Relaxed point defects in Sc2Si2O7 (Fd-3m)

Each is one defect in a periodic cell, named by the atoms that it adds and removes. Nearby atoms may have rearranged, and its site needn't be the most stable one. Unless it was free, the lattice is the bulk crystal's, which may come from another functional.

One O vacancy (O55Sc16Si16, charge +2), loosely relaxed in r2SCAN:
87
Lattice="0 9.2863 0 -9.2863 0 0 0 0 9.2863" pbc="T T T"
Sc -9.285 0.011 0.004
Si -2.322 2.308 0.009
Si -6.964 6.975 0.003
O -1.173 3.488 0.693
O -5.788 8.236 0.715
O -8.117 3.966 1.134
O -3.511 8.642 1.145
O -8.051 1.16 1.158
O -1.611 1.159 1.159
O -3.521 2.955 1.164
O -6.256 5.803 1.159
O -3.473 5.801 1.16
O -0.684 5.804 1.16
O -8.115 7.641 1.186
O -5.792 3.369 1.604
O -1.169 8.119 1.626
Si -2.322 0.008 2.308
Sc -0.003 2.307 2.31
Si -6.965 4.631 2.316
Sc -2.267 4.7 2.338
Si -0.012 6.949 2.323
Sc -4.631 6.956 2.344
Sc -7.146 9.177 2.428
Si -4.558 2.468 2.467
O -3.522 1.164 2.95
O -8.128 5.793 3.005
O -5.79 1.603 3.371
O -1.173 0.694 3.487
O -7.646 3.459 3.458
O -3.898 3.533 3.534
O -1.148 3.477 3.478
O -5.79 5.294 3.463
O -1.171 6.274 3.475
O -8.631 8.112 3.495
O -5.821 8.107 3.497
O -3.009 8.138 3.464
O -8.118 1.134 3.964
O -3.495 5.825 3.966
Si -6.966 2.316 4.63
Sc -9.27 4.637 4.638
Si -2.329 6.964 4.641
Sc -4.626 9.266 4.636
Sc -2.27 2.34 4.699
Si -4.643 4.661 4.661
Sc -6.951 6.943 4.671
Si -0.014 9.283 4.657
O -5.791 3.464 5.294
O -1.172 8.131 5.331
O -6.256 1.159 5.802
O -3.474 1.159 5.8
O -0.685 1.161 5.803
O -8.129 3.007 5.792
O -3.495 3.966 5.824
O -8.133 5.803 5.804
O -5.355 5.802 5.801
O -1.636 5.803 5.803
O -3.496 7.639 5.778
O -8.129 8.6 5.813
O -1.171 3.475 6.275
O -5.792 8.141 6.308
Si -0.012 2.323 6.948
Sc -6.948 4.669 6.941
Si -4.643 6.942 6.941
Sc -2.271 9.269 6.908
Si -6.965 0.003 6.974
Sc -4.63 2.34 6.961
Si -2.329 4.643 6.963
Sc -9.276 6.965 6.969
O -8.115 1.186 7.641
O -3.497 5.778 7.637
O -1.169 1.626 8.118
O -8.632 3.496 8.111
O -5.819 3.498 8.106
O -3.007 3.466 8.138
O -1.172 5.332 8.131
O -5.792 6.31 8.139
O -7.646 8.148 8.147
O -3.9 8.069 8.066
O -1.15 8.129 8.128
O -5.787 0.713 8.232
O -3.517 1.149 8.646
O -8.129 5.814 8.6
Si -4.557 9.135 9.135
Sc -7.145 2.434 9.178
Sc -4.621 4.638 9.26
Si -0.015 4.658 9.283
Sc -2.273 6.916 9.275

One O vacancy (O55Sc16Si16), relaxed in r2SCAN:
87
Lattice="0 9.2863 0 -9.2863 0 0 0 0 9.2863" pbc="T T T"
Sc -9.259 0.03 0.012
Sc -6.985 2.306 0.037
Sc -2.314 6.977 0.01
O -1.166 3.487 0.677
O -5.801 8.122 0.678
O -5.359 1.161 1.16
O -1.606 1.161 1.161
O -3.483 2.998 1.16
O -8.125 3.927 1.16
O -6.288 5.803 1.161
O -3.481 5.805 1.16
O -0.676 5.804 1.16
O -8.126 7.68 1.161
O -3.482 8.61 1.16
O -5.802 3.484 1.643
O -1.166 8.12 1.643
Sc -6.991 0.014 2.294
Sc -9.268 2.289 2.303
Si -4.645 2.324 2.325
Si -6.963 4.642 2.324
Sc -2.317 4.636 2.318
Sc -4.647 6.963 2.328
Si -0.003 6.966 2.324
Si -2.321 9.284 2.324
O -3.482 1.161 2.997
O -8.126 5.804 2.997
O -1.165 0.678 3.485
O -5.8 1.643 3.487
O -7.644 3.486 3.487
O -3.954 3.483 3.483
O -1.147 3.468 3.467
O -5.803 5.332 3.483
O -1.162 6.274 3.483
O -8.608 8.122 3.486
O -5.818 8.139 3.468
O -3.012 8.125 3.483
O -8.127 1.16 3.927
O -3.483 5.804 3.957
Sc -4.65 0.002 4.637
Si -6.962 2.324 4.64
Sc -2.32 2.325 4.641
Sc -9.285 4.639 4.635
Si -4.643 4.644 4.647
Sc -6.964 6.971 4.644
Si -2.324 6.963 4.644
Si -0.003 9.283 4.642
O -5.804 3.483 5.334
O -1.162 8.124 5.332
O -6.29 1.16 5.804
O -3.484 1.162 5.803
O -0.678 1.161 5.803
O -8.126 2.997 5.804
O -3.483 3.958 5.804
O -8.126 5.803 5.804
O -5.329 5.804 5.804
O -1.637 5.804 5.804
O -3.483 7.65 5.804
O -8.126 8.609 5.803
O -1.162 3.484 6.274
O -5.803 8.124 6.275
Sc -4.654 2.315 6.972
Si -0.004 2.324 6.966
Sc -6.973 4.633 6.971
Si -2.325 4.644 6.963
Si -4.642 6.962 6.963
Sc -0.008 6.963 6.967
Si -6.963 9.283 6.967
Sc -2.322 9.282 6.966
O -3.484 5.803 7.649
O -8.127 1.16 7.68
O -5.8 0.678 8.121
O -1.165 1.643 8.122
O -8.609 3.487 8.121
O -5.819 3.468 8.141
O -3.013 3.483 8.124
O -1.163 5.334 8.124
O -5.803 6.274 8.124
O -7.644 8.122 8.122
O -3.953 8.124 8.125
O -1.147 8.141 8.138
O -3.483 1.16 8.61
O -8.126 5.803 8.61
Si -2.32 2.325 9.283
Sc -4.644 4.644 9.278
Si -0.004 4.641 9.283
Si -6.962 6.966 9.283
Si -4.646 9.283 9.283

One O vacancy (O55Sc16Si16, charge -2, atomic moments summing to 1.5 μB), relaxed in r2SCAN:
87
Lattice="0 9.2863 0 -9.2863 0 0 0 0 9.2863" pbc="T T T"
Si -4.656 0.003 0.002
Sc -4.658 4.633 0.007
Si -6.968 6.975 0.002
Sc -2.305 6.988 0.021
Sc -9.249 0.082 0.086
Sc -7.051 2.289 0.089
O -1.182 3.502 0.652
O -5.795 8.115 0.668
O -1.648 1.146 1.147
O -8.112 3.967 1.147
O -5.32 1.164 1.163
O -3.478 3.002 1.159
O -6.281 5.808 1.163
O -3.481 5.803 1.168
O -0.68 5.799 1.16
O -8.13 7.642 1.164
O -3.488 8.602 1.162
O -5.779 3.507 1.659
O -1.188 8.097 1.661
Sc -9.174 2.201 2.208
Sc -7.054 0.083 2.283
Si -4.645 2.324 2.321
Si -6.957 4.641 2.324
Sc -2.289 4.605 2.297
Sc -4.664 6.979 2.318
Si -0.004 6.963 2.324
Si -2.323 9.277 2.324
O -3.478 1.161 3.001
O -8.125 5.799 3.001
O -1.182 0.652 3.503
O -5.777 1.659 3.508
O -7.619 3.502 3.503
O -3.945 3.484 3.482
O -1.133 3.455 3.454
O -5.8 5.34 3.485
O -1.163 6.265 3.484
O -8.626 8.097 3.509
O -5.817 8.139 3.477
O -3.02 8.121 3.486
O -8.113 1.146 3.968
O -3.485 5.805 3.965
Sc -4.671 0.02 4.629
Si -6.959 2.324 4.641
Sc -2.28 2.288 4.604
Sc -9.26 4.604 4.608
Si -4.636 4.648 4.646
Sc -6.987 6.991 4.627
Si -2.327 6.958 4.647
Si -0.004 9.278 4.644
O -5.8 3.485 5.34
O -1.165 8.121 5.34
O -6.28 1.161 5.807
O -3.48 1.166 5.8
O -0.681 1.161 5.798
O -8.125 3.002 5.799
O -3.486 3.963 5.807
O -8.132 5.802 5.801
O -5.329 5.804 5.807
O -1.643 5.805 5.807
O -3.485 7.647 5.807
O -8.127 8.601 5.808
O -1.161 3.484 6.266
O -5.806 8.126 6.274
Si -6.968 0.003 6.977
Sc -2.311 0.014 6.989
Sc -4.655 2.323 6.978
Si -0.001 2.323 6.967
Sc -6.972 4.632 6.98
Si -2.326 4.647 6.956
Si -4.642 6.964 6.962
Sc 0 6.976 6.985
O -8.129 1.164 7.639
O -3.486 5.804 7.65
O -5.794 0.668 8.115
O -1.186 1.659 8.098
O -8.624 3.507 8.099
O -5.815 3.477 8.136
O -3.02 3.485 8.12
O -1.165 5.34 8.12
O -5.805 6.274 8.126
O -7.634 8.116 8.116
O -3.953 8.126 8.126
O -1.156 8.137 8.138
O -3.487 1.162 8.601
O -8.128 5.808 8.602
Si -2.319 2.323 9.28
Si -0.003 4.64 9.279

One O vacancy (O55Sc16Si16, charge -4), relaxed in r2SCAN:
87
Lattice="0 9.2863 0 -9.2863 0 0 0 0 9.2863" pbc="T T T"
Si -2.314 2.319 0.004
Si -9.281 4.62 0.003
Sc -2.291 6.984 0.023
Sc -9.199 0.02 0.137
Sc -6.964 2.223 0.099
O -5.781 8.102 0.646
O -1.173 3.489 0.663
O -5.307 1.173 1.149
O -1.653 1.152 1.17
O -3.473 3 1.164
O -8.115 3.973 1.155
O -6.283 5.808 1.152
O -3.467 5.8 1.186
O -0.678 5.789 1.167
O -8.137 7.617 1.16
O -3.49 8.607 1.161
O -5.781 3.502 1.665
O -1.189 8.09 1.673
Sc -7.122 0.112 2.212
Sc -9.199 2.184 2.302
Si -4.643 2.333 2.314
Si -6.961 4.629 2.312
Sc -2.312 4.619 2.327
Sc -4.705 7.012 2.26
Si -0.013 6.951 2.334
Si -2.322 9.275 2.334
O -3.49 1.161 3.001
O -8.124 5.793 2.996
O -1.19 0.65 3.519
O -5.782 1.676 3.506
O -7.62 3.496 3.503
O -3.95 3.489 3.48
O -1.155 3.465 3.455
O -5.803 5.332 3.472
O -1.17 6.264 3.485
O -8.641 8.09 3.518
O -5.802 8.133 3.473
O -3.012 8.122 3.486
O -8.138 1.162 3.992
O -3.483 5.8 3.968
Sc -4.709 0.065 4.596
Si -6.967 2.324 4.639
Sc -2.295 2.303 4.626
Sc -9.232 4.571 4.619
Si -4.637 4.661 4.63
Sc -7.01 7.006 4.602
Si -2.327 6.957 4.652
Si -0.014 9.274 4.658
O -5.801 3.494 5.326
O -1.17 8.123 5.344
O -3.466 1.133 5.808
O -6.284 1.17 5.8
O -0.678 1.155 5.82
O -8.126 3.001 5.801
O -3.489 3.963 5.803
O -8.18 5.819 5.789
O -5.326 5.81 5.798
O -1.661 5.8 5.807
O -3.483 7.639 5.808
O -8.125 8.611 5.815
O -1.161 3.479 6.273
O -5.804 8.136 6.275
Sc -4.662 2.358 6.936
Sc -6.928 4.658 6.948
Si -4.637 6.978 6.948
Si -6.962 0.009 6.979
Si -9.281 2.319 6.988
Si -2.316 4.654 6.954
Sc -9.231 6.989 7.038
Sc -2.311 9.282 6.99
O -8.114 1.167 7.635
O -3.49 5.804 7.644
O -5.781 0.657 8.106
O -1.173 1.659 8.12
O -8.631 3.493 8.115
O -3.009 3.49 8.119
O -1.16 5.336 8.129
O -5.8 6.282 8.114
O -7.618 8.105 8.113
O -3.95 8.128 8.119
O -1.155 8.152 8.143
O -5.825 3.456 8.154
O -3.473 1.158 8.609
O -8.125 5.807 8.608
Sc -4.657 4.67 9.247
Si -4.643 0.006 9.275
Si -6.966 6.968 9.285

One O vacancy (O55Sc16Si16, charge -3, atomic moments summing to 2.2 μB), loosely relaxed in r2SCAN:
87
Lattice="0 9.2863 0 -9.2863 0 0 0 0 9.2863" pbc="T T T"
Sc -4.67 4.619 0.015
Si -6.965 6.971 -0.001
Sc -2.294 6.995 0.023
Sc -9.188 0.098 0.102
Sc -7.066 2.221 0.1
O -1.189 3.509 0.655
O -5.778 8.098 0.656
O -5.304 1.161 1.16
O -1.662 1.16 1.161
O -3.482 3.005 1.161
O -8.125 3.982 1.16
O -6.281 5.804 1.161
O -3.482 5.805 1.163
O -0.684 5.802 1.161
O -8.127 7.624 1.161
O -3.484 8.602 1.16
O -5.778 3.509 1.666
O -1.188 8.098 1.665
Sc -7.069 0.098 2.223
Sc -9.188 2.217 2.223
Si -4.65 2.323 2.322
Si -6.963 4.637 2.322
Sc -2.293 4.61 2.296
Sc -4.675 6.991 2.301
Si -0.004 6.968 2.324
Si -2.319 9.283 2.323
O -3.483 1.161 3.005
O -8.126 5.802 3.005
O -1.188 0.656 3.509
O -5.777 1.666 3.51
O -7.621 3.509 3.51
O -3.947 3.484 3.484
O -1.149 3.471 3.47
O -5.802 5.34 3.484
O -1.164 6.268 3.484
O -8.631 8.098 3.509
O -5.815 8.137 3.471
O -3.018 8.123 3.484
O -8.127 1.16 3.983
O -3.484 5.804 3.966
Sc -4.677 0.025 4.615
Si -6.964 2.322 4.637
Sc -2.29 2.295 4.612
Sc -9.26 4.61 4.613
Si -4.637 4.649 4.647
Sc -6.988 6.996 4.616
Si -2.327 6.959 4.648
Si -0.002 9.283 4.639
O -5.802 3.484 5.339
O -1.163 8.123 5.339
O -6.281 1.16 5.803
O -3.481 1.16 5.802
O -0.684 1.161 5.804
O -8.127 3.005 5.803
O -3.486 3.962 5.806
O -8.128 5.805 5.803
O -5.326 5.802 5.806
O -1.644 5.804 5.806
O -3.484 7.644 5.805
O -8.126 8.602 5.804
O -1.163 3.484 6.268
O -5.803 8.123 6.268
Si -6.964 -0.001 6.972
Sc -2.296 0.023 6.997
Sc -4.668 2.309 6.989
Si -0.002 2.323 6.971
Sc -6.981 4.619 6.991
Si -2.326 4.649 6.958
Sc -9.267 6.99 6.996
Si -4.638 6.961 6.958
O -8.126 1.161 7.624
O -3.485 5.802 7.647
O -5.778 0.655 8.098
O -1.189 1.665 8.098
O -8.632 3.509 8.098
O -5.816 3.471 8.137
O -3.019 3.484 8.123
O -1.163 5.34 8.123
O -5.803 6.268 8.123
O -7.622 8.098 8.098
O -3.947 8.123 8.124
O -1.15 8.137 8.136
O -3.482 1.16 8.602
O -8.126 5.804 8.602
Si -4.651 -0.001 9.285
Si -2.316 2.322 9.285
Si -0.001 4.637 9.284

One O vacancy (O55Sc16Si16, charge -1, atomic moments summing to 0.7 μB), loosely relaxed in r2SCAN:
87
Lattice="0 9.2863 0 -9.2863 0 0 0 0 9.2863" pbc="T T T"
Sc -6.977 2.312 0.025
Sc -2.301 6.989 0.026
Sc -9.241 0.046 0.097
O -1.166 3.488 0.668
O -5.8 8.122 0.669
O -5.342 1.177 1.145
O -8.11 3.944 1.144
O -1.628 1.157 1.164
O -3.479 3.003 1.159
O -6.283 5.808 1.159
O -3.48 5.807 1.166
O -0.677 5.799 1.162
O -8.13 7.658 1.165
O -3.488 8.61 1.162
O -5.794 3.492 1.643
O -1.187 8.1 1.662
Sc -7.069 0.04 2.277
Sc -9.245 2.215 2.28
Si -4.649 2.324 2.318
Si -6.963 4.637 2.318
Sc -2.307 4.618 2.311
Sc -4.667 6.975 2.318
Si -0.009 6.958 2.33
Si -2.328 9.278 2.33
O -3.488 1.159 2.997
O -8.128 5.798 2.997
O -1.186 0.66 3.507
O -5.798 1.652 3.487
O -7.635 3.488 3.487
O -3.952 3.482 3.48
O -1.145 3.457 3.465
O -5.804 5.334 3.48
O -1.166 6.264 3.487
O -8.627 8.1 3.507
O -5.83 8.142 3.466
O -3.023 8.12 3.487
O -8.13 1.157 3.949
O -3.485 5.802 3.96
Sc -4.666 0.01 4.625
Si -6.962 2.325 4.637
Sc -2.302 2.304 4.627
Sc -9.278 4.622 4.624
Si -4.64 4.646 4.642
Sc -6.985 6.987 4.628
Si -2.329 6.958 4.649
Si -0.009 9.278 4.65
O -5.801 3.485 5.332
O -1.167 8.12 5.343
O -6.284 1.162 5.8
O -3.48 1.155 5.801
O -0.677 1.159 5.809
O -8.125 3.003 5.8
O -3.482 3.958 5.803
O -8.132 5.806 5.801
O -5.329 5.804 5.803
O -1.64 5.802 5.806
O -3.484 7.648 5.806
O -8.128 8.61 5.809
O -1.16 3.482 6.273
O -5.805 8.127 6.273
Si -6.964 0.003 6.972
Sc -2.309 0.004 6.985
Si -9.284 2.323 6.971
Sc -4.642 2.324 6.962
Sc -6.961 4.644 6.959
Si -2.321 4.646 6.96
Sc -9.284 6.975 6.987
Si -4.641 6.966 6.96
O -3.484 5.803 7.648
O -8.111 1.176 7.664
O -5.792 0.679 8.113
O -1.165 1.652 8.12
O -8.608 3.494 8.113
O -5.802 3.484 8.123
O -3.012 3.485 8.122
O -1.16 5.335 8.125
O -5.801 6.275 8.122
O -7.635 8.121 8.12
O -3.952 8.126 8.126
O -1.145 8.142 8.15
O -3.479 1.162 8.605
O -8.125 5.808 8.604
Si -4.65 0.003 9.284
Si -2.317 2.325 9.282
Si -9.284 4.637 9.284
Sc -4.635 4.653 9.27
Si -6.962 6.97 9.283

One O vacancy (O55Sc16Si16, charge +1, atomic moments summing to 0.5 μB), loosely relaxed in r2SCAN:
87
Lattice="0 9.2863 0 -9.2863 0 0 0 0 9.2863" pbc="T T T"
Sc -6.958 2.343 0.013
Sc -2.326 6.975 0.01
O -1.168 3.488 0.686
O -5.805 8.125 0.687
O -5.387 1.162 1.163
O -1.582 1.162 1.163
O -3.487 2.994 1.163
O -8.129 3.904 1.162
O -6.296 5.805 1.163
O -3.484 5.807 1.163
O -0.673 5.807 1.163
O -8.128 7.709 1.163
O -3.485 8.618 1.162
O -5.808 3.484 1.639
O -1.169 8.124 1.64
Si -4.648 2.328 2.328
Sc -0.012 2.32 2.338
Si -6.964 4.645 2.328
Sc -2.328 4.643 2.321
Sc -4.644 6.952 2.336
Si -0.007 6.969 2.328
Sc -6.962 9.271 2.327
Si -2.324 9.285 2.328
O -3.486 1.163 2.994
O -8.129 5.806 2.994
O -1.166 0.686 3.487
O -5.805 1.637 3.488
O -7.654 3.487 3.487
O -3.957 3.485 3.486
O -1.147 3.466 3.466
O -5.806 5.334 3.486
O -1.165 6.275 3.485
O -8.605 8.125 3.488
O -5.824 8.143 3.467
O -3.016 8.126 3.485
O -8.13 1.162 3.903
O -3.486 5.805 3.959
Sc -4.644 0 4.645
Si -6.964 2.327 4.644
Si -4.647 4.645 4.647
Sc -0.007 4.652 4.642
Si -2.326 6.965 4.644
Si -0.008 9.283 4.646
Sc -2.332 2.336 4.653
Sc -6.961 6.967 4.657
O -5.807 3.485 5.336
O -1.166 8.125 5.335
O -6.299 1.162 5.807
O -3.486 1.163 5.805
O -0.676 1.162 5.807
O -8.129 2.994 5.807
O -3.485 3.959 5.805
O -8.13 5.805 5.805
O -5.335 5.806 5.805
O -1.639 5.805 5.805
O -3.486 7.654 5.806
O -8.128 8.616 5.806
O -1.166 3.486 6.276
O -5.806 8.126 6.277
Sc -4.648 2.319 6.966
Si -0.009 2.327 6.968
Sc -6.969 4.643 6.961
Si -2.326 4.646 6.966
Si -4.645 6.965 6.965
Sc -0.015 6.955 6.964
Si -6.965 9.284 6.969
Sc -2.332 9.277 6.958
O -8.13 1.162 7.707
O -3.487 5.805 7.653
O -5.803 0.688 8.123
O -1.167 1.639 8.126
O -8.604 3.487 8.125
O -5.825 3.467 8.147
O -3.016 3.486 8.125
O -1.165 5.336 8.125
O -5.805 6.276 8.126
O -7.653 8.124 8.125
O -3.957 8.125 8.126
O -1.147 8.146 8.143
O -3.486 1.163 8.618
O -8.129 5.805 8.618
Sc -0.009 0.003 9.267
Si -2.325 2.328 9.284
Si -0.009 4.644 9.284
Sc -4.633 4.66 9.268
Si -6.964 6.967 9.284
Si -4.648 9.284 9.284

One O vacancy (O55Sc16Si16, charge +2), relaxed in HSE06:
87
Lattice="0 9.2863 0 -9.2863 0 0 0 0 9.2863" pbc="T T T"
Sc -0.002 0.007 0.002
Si -2.319 2.309 0.009
O -1.168 3.487 0.694
O -5.789 8.237 0.711
O -8.116 3.966 1.135
O -3.509 8.646 1.143
O -8.06 1.161 1.159
O -1.61 1.16 1.159
O -3.516 2.954 1.167
O -6.261 5.803 1.159
O -3.471 5.801 1.159
O -0.684 5.804 1.16
O -8.115 7.641 1.184
O -5.792 3.368 1.607
O -1.166 8.119 1.625
Si -2.319 0.009 2.307
Sc -0.006 2.311 2.314
Si -6.965 4.632 2.319
Sc -2.262 4.704 2.338
Si -0.011 6.948 2.323
Sc -4.634 6.963 2.334
Sc -7.153 9.176 2.428
Si -4.558 2.469 2.468
O -3.518 1.166 2.949
O -8.127 5.794 3.006
O -5.791 1.607 3.37
O -1.169 0.695 3.486
O -7.648 3.464 3.463
O -3.897 3.533 3.535
O -1.148 3.481 3.482
O -5.789 5.297 3.465
O -1.171 6.276 3.474
O -8.631 8.115 3.491
O -5.824 8.111 3.492
O -3.01 8.14 3.463
O -8.117 1.136 3.964
O -3.495 5.826 3.963
Si -6.965 2.32 4.631
Sc -9.27 4.64 4.64
Si -2.33 6.963 4.641
Sc -4.629 9.273 4.63
Sc -2.264 2.341 4.705
Si -4.641 4.662 4.663
Sc -6.949 6.947 4.668
Si -0.013 9.283 4.657
O -5.791 3.466 5.297
O -1.172 8.132 5.328
O -6.262 1.16 5.802
O -3.472 1.16 5.8
O -0.685 1.16 5.802
O -8.129 3.007 5.793
O -3.495 3.963 5.826
O -8.127 5.804 5.803
O -5.355 5.802 5.801
O -1.636 5.803 5.803
O -3.496 7.641 5.776
O -8.129 8.599 5.811
O -1.172 3.474 6.276
O -5.793 8.137 6.306
Si -0.012 2.323 6.948
Sc -6.947 4.666 6.943
Si -4.641 6.941 6.94
Sc -2.266 9.268 6.902
Si -6.965 -0.001 6.973
Sc -4.634 2.331 6.968
Si -2.33 4.643 6.963
Sc -9.276 6.962 6.965
O -8.115 1.184 7.64
O -3.497 5.777 7.64
O -1.166 1.625 8.119
O -8.632 3.492 8.114
O -5.823 3.493 8.112
O -3.01 3.465 8.14
O -1.172 5.33 8.132
O -5.792 6.307 8.137
O -7.649 8.143 8.142
O -3.899 8.069 8.067
O -1.149 8.125 8.124
O -5.79 0.71 8.234
O -3.514 1.148 8.649
O -8.129 5.813 8.599
Si -4.557 9.135 9.134
Sc -7.154 2.432 9.178
Sc -4.625 4.633 9.269
Si -0.014 4.658 9.283
Sc -2.266 6.911 9.274
Si -6.965 6.974 9.285

One O vacancy (O55Sc16Si16, charge +1, atomic moments summing to 0.4 μB), relaxed in HSE06:
87
Lattice="0 9.2863 0 -9.2863 0 0 0 0 9.2863" pbc="T T T"
Si -2.312 2.319 -0.001
Si -6.964 6.973 0.003
Sc -2.299 6.952 0.005
O -1.157 3.485 0.683
O -5.802 8.194 0.719
O -8.119 3.964 1.14
O -8.078 1.16 1.159
O -1.614 1.16 1.159
O -3.482 2.991 1.16
O -6.263 5.803 1.159
O -3.478 5.803 1.159
O -0.688 5.803 1.159
O -8.12 7.641 1.178
O -3.481 8.615 1.156
O -5.801 3.412 1.6
O -1.158 8.12 1.635
Si -2.312 0.001 2.318
Sc -9.279 2.318 2.318
Si -6.963 4.633 2.315
Sc -2.301 4.654 2.316
Si -0.007 6.947 2.324
Sc -4.635 6.96 2.334
Si -4.599 2.377 2.376
Sc -7.09 9.207 2.396
O -3.483 1.162 2.988
O -8.127 5.792 3.006
O -5.801 1.6 3.411
O -1.158 0.684 3.484
O -7.645 3.461 3.461
O -3.938 3.496 3.495
O -1.155 3.477 3.477
O -5.797 5.305 3.469
O -1.164 6.272 3.481
O -8.61 8.115 3.49
O -5.812 8.108 3.497
O -3.006 8.128 3.478
O -8.12 1.141 3.963
O -3.491 5.809 3.96
Si -6.963 2.315 4.631
Si -4.644 4.645 4.645
Sc -0.002 4.643 4.64
Si -2.326 6.962 4.642
Sc -4.633 9.272 4.64
Sc -2.299 2.318 4.656
Sc -6.951 6.947 4.664
Si -0.008 9.281 4.657
O -5.797 3.469 5.304
O -1.164 8.124 5.332
O -6.263 1.159 5.802
O -3.478 1.16 5.801
O -0.688 1.16 5.802
O -8.126 3.007 5.792
O -3.49 3.96 5.808
O -8.134 5.803 5.802
O -5.349 5.802 5.802
O -1.639 5.803 5.803
O -3.49 7.646 5.796
O -8.127 8.598 5.812
O -1.164 3.481 6.272
O -5.798 8.135 6.3
Sc -2.302 0.001 6.949
Si -0.007 2.324 6.947
Sc -6.954 4.66 6.946
Si -6.963 0.004 6.972
Sc -4.635 2.335 6.96
Si -2.326 4.643 6.962
Si -4.644 6.96 6.96
Sc -0.007 6.961 6.962
O -8.119 1.178 7.641
O -3.49 5.797 7.644
O -1.157 1.635 8.12
O -8.609 3.49 8.115
O -5.811 3.497 8.108
O -3.005 3.478 8.126
O -1.164 5.333 8.123
O -5.797 6.3 8.136
O -7.645 8.144 8.144
O -3.938 8.11 8.109
O -1.156 8.128 8.128
O -5.801 0.718 8.192
O -3.482 1.158 8.614
O -8.126 5.813 8.598
Sc -7.085 2.397 9.21
Si -4.599 9.229 9.228
Sc -9.277 0.003 9.283
Sc -4.632 4.644 9.268
Si -0.007 4.658 9.28

One O vacancy (O55Sc16Si16), loosely relaxed in HSE06:
87
Lattice="0 9.2863 0 -9.2863 0 0 0 0 9.2863" pbc="T T T"
Si -6.96 6.978 0.009
Sc -2.344 6.997 0.009
Si -4.651 0.083 0.08
O -1.148 3.483 0.675
O -5.815 8.178 0.74
O -3.462 3.012 1.143
O -8.125 3.965 1.147
O -8.087 1.159 1.159
O -1.616 1.16 1.159
O -6.265 5.804 1.16
O -3.483 5.804 1.158
O -0.687 5.802 1.159
O -8.126 7.64 1.173
O -3.464 8.597 1.174
O -5.813 3.431 1.579
O -1.151 8.122 1.643
Si -4.651 2.239 2.237
Sc -9.274 2.32 2.317
Si -6.96 4.629 2.309
Sc -2.346 4.612 2.31
Si -0.005 6.945 2.325
Sc -4.637 6.961 2.329
Si -2.302 9.278 2.328
Sc -7.032 9.232 2.37
O -3.463 1.145 3.008
O -8.121 5.79 3.008
O -5.815 1.579 3.427
O -1.15 0.676 3.482
O -7.641 3.459 3.459
O -3.959 3.458 3.457
O -1.158 3.474 3.472
O -5.798 5.305 3.467
O -1.157 6.269 3.488
O -8.597 8.115 3.49
O -5.803 8.102 3.503
O -3.001 8.116 3.49
O -8.126 1.146 3.965
O -3.486 5.796 3.955
Si -6.96 2.309 4.627
Sc -2.344 2.314 4.612
Si -4.641 4.623 4.623
Sc -0.01 4.64 4.639
Si -2.32 6.959 4.645
Sc -4.634 9.277 4.639
Sc -6.953 6.948 4.662
Si -0.005 9.281 4.66
O -5.797 3.465 5.304
O -1.157 8.117 5.335
O -6.267 1.158 5.801
O -3.483 1.16 5.801
O -0.687 1.16 5.802
O -8.121 3.008 5.79
O -3.484 3.954 5.794
O -8.138 5.802 5.804
O -5.343 5.802 5.803
O -1.643 5.802 5.802
O -3.485 7.651 5.809
O -8.121 8.597 5.814
O -1.156 3.487 6.269
O -5.798 8.138 6.3
Si -0.003 2.324 6.945
Si -6.96 0.009 6.975
Sc -2.346 0.004 6.992
Sc -4.637 2.33 6.961
Si -2.319 4.646 6.959
Sc -6.956 4.656 6.951
Si -4.64 6.982 6.982
Sc -0.017 6.963 6.964
O -8.125 1.171 7.639
O -3.485 5.81 7.65
O -1.148 1.643 8.122
O -8.595 3.49 8.114
O -5.8 3.502 8.103
O -2.998 3.491 8.113
O -1.155 5.335 8.116
O -5.797 6.302 8.139
O -7.641 8.146 8.146
O -3.959 8.147 8.147
O -1.159 8.132 8.132
O -5.813 0.74 8.173
O -3.462 1.176 8.593
O -8.12 5.815 8.597
Sc -7.016 2.365 9.242
Sc -9.273 0.004 9.279
Si -2.302 2.328 9.276
Sc -4.634 4.643 9.272
Si -0.002 4.66 9.28
